Relaxed structures from a DFT study of a 5-layer stack of BN in Ab Bc Ca Ab Ba stacking; sites lettered from the bottom, anions in capitals

They can include metastable forms, forms that only their symmetry keeps from distorting, and reference structures, such as a clean host or a free molecule. Many lattices were held, and may come from another functional.

A free-standing sheet (5 B and 5 N atoms), relaxed in r2SCAN+rVV10:
10
Lattice="2.1632 -1.2489 0 2.1632 1.2489 0 0 0 27" pbc="T T F"
N 0 0 6.956
B 1.442 0 6.957
N 1.442 0 10.233
B 2.884 0 10.234
B 0 0 13.498
N 2.884 0 13.497
N 0 0 16.762
B 1.442 0 16.762
B 0 0 20.05
N 1.442 0 20.052

A free-standing sheet (5 B and 5 N atoms), relaxed in rev-vdW-DF2:
10
Lattice="2.1726 -1.2544 0 2.1726 1.2544 0 0 0 27" pbc="T T F"
N 0 0 6.962
B 1.448 0 6.963
N 1.448 0 10.234
B 2.897 0 10.235
B 0 0 13.497
N 2.897 0 13.496
N 0 0 16.758
B 1.448 0 16.759
B 0 0 20.047
N 1.448 0 20.048

A free-standing sheet (5 B and 5 N atoms), relaxed in optB86b-vdW:
10
Lattice="2.1739 -1.2551 0 2.1739 1.2551 0 0 0 27" pbc="T T F"
N 0 0 6.987
B 1.449 0 6.989
N 1.449 0 10.246
B 2.899 0 10.247
B 0 0 13.497
N 2.899 0 13.496
N 0 0 16.747
B 1.449 0 16.747
B 0 0 20.022
N 1.449 0 20.023

A free-standing sheet (5 B and 5 N atoms), relaxed in LDA:
10
Lattice="2.156 -1.2447 0 2.156 1.2447 0 0 0 27" pbc="T T F"
N 0 0 7.033
B 1.437 0 7.036
N 1.437 0 10.26
B 2.875 0 10.261
B 0 0 13.495
N 2.875 0 13.494
N 0 0 16.728
B 1.437 0 16.729
B 0 0 19.98
N 1.437 0 19.983
